Relaxed surfaces of NaErPd6O8 (Pm-3)

Miller indices refer to the conventional cell with roughly a = 5.8 Å. A slab's termination, or an adsorbate's site, needn't be the most stable one. Unless it was free, the lattice is the bulk crystal's, which may come from another functional.

A (111) slab with O added as an adsorbate (6 Er, 6 Na, 49 O and 36 Pd atoms), relaxed in RPBE with the first 63 atoms held:
97
Lattice="8.2893 0 0 0 14.3574 0 0 0 25.4322" pbc="T T F"
Na 0.001 14.353 6.614
O 4.144 2.432 7.08
O 0.001 9.534 7.1
Pd 3.163 0.688 7.318
Pd 6.14 2.419 7.318
O 8.186 2.544 7.303
Pd 3.104 4.154 7.334
O 1.908 5.765 7.347
O 6.482 5.937 7.346
Pd 7.298 7.776 7.338
Pd 2.023 9.592 7.337
O 4.026 9.827 7.332
Pd 7.284 11.269 7.324
O 6.14 12.984 7.29
O 2.268 13.194 7.29
Er 4.148 11.986 8.137
Er 8.286 4.763 8.172
Pd 0.979 1.807 8.921
Pd 5.223 5.443 8.894
Pd 2.107 7.108 8.89
Pd 5.099 8.982 8.877
O 6.069 10.784 8.947
Pd 1.081 12.614 8.906
Pd 6.233 14.297 8.911
O -0.001 0.001 9.019
O 1.964 3.589 8.98
O 6.276 3.687 8.975
O 0.062 7.058 8.968
O 4.145 7.178 9.041
O 2.154 10.886 8.955
O 4.197 14.25 8.961
Na 4.147 2.411 9.81
Na 8.287 9.552 9.795
O 8.288 4.782 10.547
O 4.146 11.968 10.522
O 1.961 1.128 10.65
O 6.331 1.135 10.642
O 4.134 4.92 10.64
O 2.194 8.318 10.631
O 6.107 8.3 10.622
Pd 3.115 10.166 10.644
Pd 6.218 11.965 10.637
O 8.284 12.094 10.633
Pd 3.108 13.763 10.646
Pd 7.251 2.987 10.655
Pd 2.076 4.793 10.662
Pd 7.245 6.577 10.652
Er 0 0 11.466
Er 4.145 7.179 11.466
Pd 5.181 0.594 12.286
O 0.005 2.264 12.299
Pd 2.071 2.393 12.296
Pd 5.174 4.191 12.288
O 6.096 6.039 12.301
O 2.182 6.058 12.31
Pd 1.045 7.78 12.28
O 4.156 9.437 12.292
Pd 6.213 9.564 12.27
Pd 1.039 11.371 12.277
O 1.958 13.222 12.29
O 6.328 13.23 12.282
O 4.143 2.39 12.411
O 0.001 9.575 12.385
Na 0 4.804 13.139
Na 4.167 11.987 13.125
O 0.007 0.012 13.928
O 4.145 7.176 13.887
O 2.004 10.648 13.948
O 6.339 10.769 13.943
Pd 2.063 0.072 14.029
O 4.117 0.096 14.01
Pd 7.211 1.759 14.019
O 6.158 3.5 13.957
O 2.191 3.592 13.972
Pd 3.186 5.377 14.048
Pd 6.179 7.247 14.042
O 8.226 7.287 13.962
Pd 3.065 8.905 14.033
Pd 7.339 12.548 13.995
Er 4.136 2.372 14.794
Er -0.001 9.581 14.763
O 5.988 1.291 15.608
O 2.156 1.393 15.619
Pd 1.001 3.076 15.595
O 4.258 4.542 15.587
Pd 6.259 4.768 15.592
Pd 0.985 6.57 15.593
O 1.805 8.409 15.578
O 6.361 8.592 15.581
Pd 5.173 10.201 15.556
O 0.135 11.789 15.584
Pd 2.147 11.94 15.553
O 4.151 11.958 15.602
Pd 5.128 13.76 15.728
O 8.28 4.813 15.837
Na 8.053 14.187 16.555
O 6.004 13.432 17.315

A (111) slab with O added as an adsorbate (6 Er, 6 Na, 49 O and 36 Pd atoms), relaxed in RPBE with the first 63 atoms held:
97
Lattice="8.2893 0 0 0 14.3574 0 0 0 25.4322" pbc="T T F"
Na 0.001 14.353 6.614
O 4.144 2.432 7.08
O 0.001 9.534 7.1
Pd 3.163 0.688 7.318
Pd 6.14 2.419 7.318
O 8.186 2.544 7.303
Pd 3.104 4.154 7.334
O 1.908 5.765 7.347
O 6.482 5.937 7.346
Pd 7.298 7.776 7.338
Pd 2.023 9.592 7.337
O 4.026 9.827 7.332
Pd 7.284 11.269 7.324
O 6.14 12.984 7.29
O 2.268 13.194 7.29
Er 4.148 11.986 8.137
Er 8.286 4.763 8.172
Pd 0.979 1.807 8.921
Pd 5.223 5.443 8.894
Pd 2.107 7.108 8.89
Pd 5.099 8.982 8.877
O 6.069 10.784 8.947
Pd 1.081 12.614 8.906
Pd 6.233 14.297 8.911
O -0.001 0.001 9.019
O 1.964 3.589 8.98
O 6.276 3.687 8.975
O 0.062 7.058 8.968
O 4.145 7.178 9.041
O 2.154 10.886 8.955
O 4.197 14.25 8.961
Na 4.147 2.411 9.81
Na 8.287 9.552 9.795
O 8.288 4.782 10.547
O 4.146 11.968 10.522
O 1.961 1.128 10.65
O 6.331 1.135 10.642
O 4.134 4.92 10.64
O 2.194 8.318 10.631
O 6.107 8.3 10.622
Pd 3.115 10.166 10.644
Pd 6.218 11.965 10.637
O 8.284 12.094 10.633
Pd 3.108 13.763 10.646
Pd 7.251 2.987 10.655
Pd 2.076 4.793 10.662
Pd 7.245 6.577 10.652
Er 0 0 11.466
Er 4.145 7.179 11.466
Pd 5.181 0.594 12.286
O 0.005 2.264 12.299
Pd 2.071 2.393 12.296
Pd 5.174 4.191 12.288
O 6.096 6.039 12.301
O 2.182 6.058 12.31
Pd 1.045 7.78 12.28
O 4.156 9.437 12.292
Pd 6.213 9.564 12.27
Pd 1.039 11.371 12.277
O 1.958 13.222 12.29
O 6.328 13.23 12.282
O 4.143 2.39 12.411
O 0.001 9.575 12.385
Na 0.002 4.792 13.141
Na 4.142 11.948 13.12
O 8.274 0.007 13.903
O 4.152 7.21 13.883
Pd 2.036 0.039 14.012
O 4.084 0.057 13.97
Pd 7.186 1.761 14.031
O 6.054 3.486 14.04
O 2.279 3.567 14.002
Pd 6.199 7.261 14.032
O 8.241 7.306 13.964
Pd 3.07 8.933 14.034
O 2.017 10.684 13.956
O 6.319 10.768 13.951
Pd 7.305 12.551 14.008
Pd 3.188 5.422 14.062
Er 4.14 2.237 14.822
Er 0.006 9.608 14.762
O 6.041 1.106 15.639
O 2.107 1.311 15.634
Pd 1.026 3.057 15.596
Pd 6.363 4.912 15.64
Pd 1.019 6.598 15.593
O 1.811 8.446 15.587
O 6.398 8.59 15.582
Pd 5.185 10.19 15.607
O 0.097 11.815 15.63
Pd 2.144 11.928 15.628
Pd 5.141 13.618 15.621
O 0.08 4.821 15.838
O 4.321 4.997 15.808
O 4.138 11.897 15.876
Na 8.27 14.353 16.323
O 3.981 3.795 16.481

A (111) slab (6 Er, 6 Na, 48 O and 36 Pd atoms), relaxed in RPBE with the first 63 atoms held:
96
Lattice="8.2893 0 0 0 14.3574 0 0 0 25.4322" pbc="T T F"
Na 0.001 14.353 6.614
O 4.144 2.432 7.08
O 0.001 9.534 7.1
Pd 3.163 0.688 7.318
Pd 6.14 2.419 7.318
O 8.186 2.544 7.303
Pd 3.104 4.154 7.334
O 1.908 5.765 7.347
O 6.482 5.937 7.346
Pd 7.298 7.776 7.338
Pd 2.023 9.592 7.337
O 4.026 9.827 7.332
Pd 7.284 11.269 7.324
O 6.14 12.984 7.29
O 2.268 13.194 7.29
Er 4.148 11.986 8.137
Er 8.286 4.763 8.172
Pd 0.979 1.807 8.921
Pd 5.223 5.443 8.894
Pd 2.107 7.108 8.89
Pd 5.099 8.982 8.877
O 6.069 10.784 8.947
Pd 1.081 12.614 8.906
Pd 6.233 14.297 8.911
O -0.001 0.001 9.019
O 1.964 3.589 8.98
O 6.276 3.687 8.975
O 0.062 7.058 8.968
O 4.145 7.178 9.041
O 2.154 10.886 8.955
O 4.197 14.25 8.961
Na 4.147 2.411 9.81
Na 8.287 9.552 9.795
O 8.288 4.782 10.547
O 4.146 11.968 10.522
O 1.961 1.128 10.65
O 6.331 1.135 10.642
O 4.134 4.92 10.64
O 2.194 8.318 10.631
O 6.107 8.3 10.622
Pd 3.115 10.166 10.644
Pd 6.218 11.965 10.637
O 8.284 12.094 10.633
Pd 3.108 13.763 10.646
Pd 7.251 2.987 10.655
Pd 2.076 4.793 10.662
Pd 7.245 6.577 10.652
Er 0 0 11.466
Er 4.145 7.179 11.466
Pd 5.181 0.594 12.286
O 0.005 2.264 12.299
Pd 2.071 2.393 12.296
Pd 5.174 4.191 12.288
O 6.096 6.039 12.301
O 2.182 6.058 12.31
Pd 1.045 7.78 12.28
O 4.156 9.437 12.292
Pd 6.213 9.564 12.27
Pd 1.039 11.371 12.277
O 1.958 13.222 12.29
O 6.328 13.23 12.282
O 4.143 2.39 12.411
O 0.001 9.575 12.385
Na 0.001 4.807 13.138
Na 4.142 11.946 13.122
O 0 -0.001 13.916
O 4.144 7.179 13.892
Pd 2.056 0.06 14.021
O 4.092 0.105 13.971
Pd 7.208 1.744 14.026
O 6.139 3.474 13.976
O 2.218 3.575 13.984
Pd 6.183 7.249 14.042
O 8.227 7.296 13.963
Pd 3.066 8.915 14.038
O 2.016 10.672 13.957
O 6.322 10.77 13.951
Pd 7.31 12.55 14.012
Pd 3.19 5.376 14.054
Er 4.141 2.372 14.794
Er 0.003 9.594 14.759
O 6.019 1.165 15.641
O 2.152 1.374 15.641
Pd 1.007 3.089 15.61
O 4.264 4.528 15.598
Pd 6.267 4.764 15.596
Pd 0.99 6.582 15.595
O 1.805 8.422 15.585
O 6.383 8.592 15.584
Pd 5.187 10.204 15.601
O 0.102 11.811 15.629
Pd 2.149 11.935 15.617
Pd 5.123 13.671 15.617
O 0 4.823 15.835
O 4.145 11.925 15.852
Na 8.287 0.005 16.316
